Relaxed surfaces of LiAgSiBeS4 (I-4)

Miller indices refer to the conventional cell with roughly a = 5.5 Å, c = 9.6 Å. A slab's termination, or an adsorbate's site, needn't be the most stable one. Unless it was free, the lattice is the bulk crystal's, which may come from another functional.

A (101) slab (3 Ag, 3 Be, 3 Li, 12 S and 3 Si atoms), relaxed in r2SCAN with the first 8 atoms held:
24
Lattice="5.5557 0 0 -2.7778 5.5493 0 0 0 27.9435" pbc="T T F"
Li 2.778 2.768 12.01
S 1.073 1.067 12.592
Ag 0 4.848 13.212
S -1.422 2.937 14.077
Si 0 1.378 14.414
S 1.705 5.193 15.054
Be 2.778 3.457 15.617
S 1.422 1.863 15.934
S 0.959 4.043 7.601
Li 4.975 0.487 8.064
Ag 2.492 2.471 8.702
S 1.407 0.236 9.3
Si 0.058 4.196 9.491
S -1.01 2.388 10.038
Be 0.038 0.664 10.865
S 1.411 4.638 11.089
Li -0.036 5.489 16.822
S -1.714 3.821 17.367
Ag 0.034 2.148 18.165
S 4.15 0.166 18.764
Si 2.802 4.144 19.256
Be 2.507 0.585 19.892
S 1.717 2.458 19.967
S -1.402 4.705 20.729

A (100) slab (4 Ag, 4 Be, 4 Li, 16 S and 4 Si atoms), relaxed in r2SCAN:
32
Lattice="5.5557 0 0 0 9.608 0 0 0 25.5776" pbc="T T F"
S 0.926 3.407 7.147
S 4.278 5.987 7.599
Li 5.475 1.653 8.453
Si 0.089 4.718 8.54
Ag 2.615 2.858 8.809
Be 3.133 6.761 9.044
S 1.484 5.842 9.809
S 3.866 8.521 9.824
S 4.58 3.498 10.053
S 1.37 1.133 10.37
Ag 5.456 7.19 11.269
Si 2.786 9.52 11.377
Be 0.017 2.268 11.486
Li 2.791 4.577 11.496
S 4.172 1.085 12.526
S 1.711 8.282 12.733
S 1.067 3.478 12.845
S 4.161 5.889 13.052
Be 2.761 7.072 14.091
Li 5.542 9.381 14.082
Si 5.547 4.716 14.2
Ag 2.878 2.386 14.308
S 1.408 5.937 15.207
S 3.754 8.302 15.524
S 1.294 1.038 15.768
S 4.467 3.717 15.754
Be 5.201 1.957 16.534
Ag 0.162 7.662 16.769
Si 2.689 9.522 17.038
Li 2.858 6.457 17.125
S 4.056 1.183 17.978
S 1.852 8.211 18.43

A (101) slab (6 Ag, 6 Be, 6 Li, 24 S and 6 Si atoms), relaxed in r2SCAN with the first 20 atoms held:
48
Lattice="6.2057 0 0 -1.232 9.936 0 0 0 28.8286" pbc="T T F"
Li 3.719 1.245 12.01
Li 0 6.213 12.01
S 2.961 3.531 12.592
S -0.758 8.499 12.592
Ag 0.616 2.798 13.212
Ag 3.103 7.766 13.212
S -0.456 4.925 14.077
S 2.031 9.893 14.077
Si 3.719 4.351 14.414
Si 0 9.319 14.414
S 0.162 1.119 15.054
S 2.648 6.087 15.054
Be 4.335 0.936 15.617
Be 0.616 5.904 15.617
S 3.516 2.862 15.934
S -0.203 7.83 15.934
Li 1.232 2.49 16.819
Li 3.719 7.458 16.819
S 0.474 4.776 17.402
S 2.961 9.744 17.402
S 1.616 7.735 7.66
S 5.759 2.075 7.761
Li -0.226 9.816 7.906
Ag 3.535 1.748 8.743
Ag -0.192 6.48 8.712
S 2.056 3.706 9.247
S 4.492 8.577 9.377
Si 0.066 3.014 9.541
Si 2.399 8.152 9.533
S 5.147 4.768 10.198
S 1.35 9.903 10.283
Be 3.087 4.708 10.716
Be -0.686 9.678 10.817
S 2.254 6.633 11.108
S 5.976 1.631 11.202
Ag 0.652 8.927 17.934
Ag 4.347 3.962 18.027
S 3.251 6.135 18.836
S 0.846 1.095 18.99
Si 4.922 0.649 19.228
Si 1.2 5.568 19.238
Be 1.902 2.583 19.896
S 0.126 7.324 19.949
Be 4.294 7.433 19.922
S 3.931 2.364 20.014
Li 1.132 9.398 20.623
S 1.099 4.173 20.787
S 3.551 9.12 20.784

A (211) slab (5 Ag, 5 Be, 5 Li, 20 S and 5 Si atoms), relaxed in r2SCAN with the first 14 atoms held:
40
Lattice="6.2057 0 0 -1.2548 9.9332 0 0 0 26.2972" pbc="T T F"
Si 4.951 8.38 11.41
S 2.92 8.849 11.881
Ag 4.335 4.81 12.011
Li 3.719 1.24 12.612
S 1.99 5.593 12.566
S 1.435 2.19 12.752
Be 1.848 7.603 13.214
S -0.184 8.193 13.25
Si 1.232 4.033 13.815
S 5.407 4.503 14.286
Ag 0.616 0.463 14.416
S 4.477 1.246 14.972
Li 4.951 6.826 15.018
S 2.667 7.776 15.158
S 4.124 0.957 7.82
S 4.383 4.362 7.765
Ag 0.533 5.037 7.794
Li 0.295 1.062 8.147
S 2.098 6.838 8.375
Be 3.796 6.022 8.806
Si 3.778 2.659 8.946
S 1.658 3.047 9.301
Ag 1.977 9.128 9.393
S -0.364 9.912 10.246
Li 1.231 5.656 10.277
S 5.135 6.546 10.327
Be 0.61 1.999 10.806
S 4.786 2.601 10.868
Be 4.343 3.233 15.616
S 2.308 3.883 15.667
Si 2.536 9.617 16.258
S 1.741 0.19 16.774
Ag 2.191 6.065 17.054
Li 1.006 2.499 17.15
S -0.299 6.786 17.322
Be -0.845 8.752 17.449
S 4.962 3.403 17.653
Si 4.495 5.386 18.079
S 3.597 9.462 18.054
S 3.076 5.881 19.399

A (301) slab (6 Ag, 6 Be, 6 Li, 24 S and 6 Si atoms), relaxed in r2SCAN with the first 20 atoms held:
48
Lattice="5.5557 0 0 -2.7778 14.6773 0 0 0 26.3887" pbc="T T F"
Be 0 1.833 11.093
Li 2.778 4.191 11.547
S 1.356 10.271 11.627
S -1.073 12.723 11.811
S 4.2 0.431 11.915
Ag 0 6.55 12.002
Si 2.778 8.909 12.457
S 1.073 2.775 12.655
Be 0 11.267 12.911
S 4.134 5.028 13.445
Li 2.778 13.626 13.366
S 1.705 7.48 13.629
S -1.356 9.865 13.733
Ag 2.778 1.307 13.82
Si 0 3.666 14.275
S 1.073 12.21 14.474
Be 2.778 6.024 14.73
Li 0 8.383 15.184
S -1.422 14.463 15.264
S 4.483 2.237 15.448
S 0.923 3.733 7.04
S 4.292 6.224 7.974
Li 5.105 0.526 8.423
Ag 2.609 2.867 8.535
Si 0.043 4.692 8.617
S 0.93 13.32 8.902
Be 3.133 6.562 9.534
S 1.408 0.92 9.833
S 4.525 3.316 9.955
S 1.392 5.742 10.072
Li 0.533 8.508 10.067
Ag 2.544 12.216 10.395
Si 0.017 14.149 10.599
S 3.806 8.087 10.743
S 1.391 4.662 15.542
Ag 2.803 10.816 15.715
Be 5.245 0.465 16.133
Si 0.01 13.083 16.159
S 3.789 6.947 16.317
S 1.353 9.202 17.032
S -1.102 11.731 17.365
S 1.333 14.111 17.403
Li 2.861 4.821 17.531
Ag 0.188 6.099 17.454
Be -0.309 9.955 17.938
Si 2.739 7.857 18.057
S 1.902 6.287 19.157
S -1.425 8.882 19.213
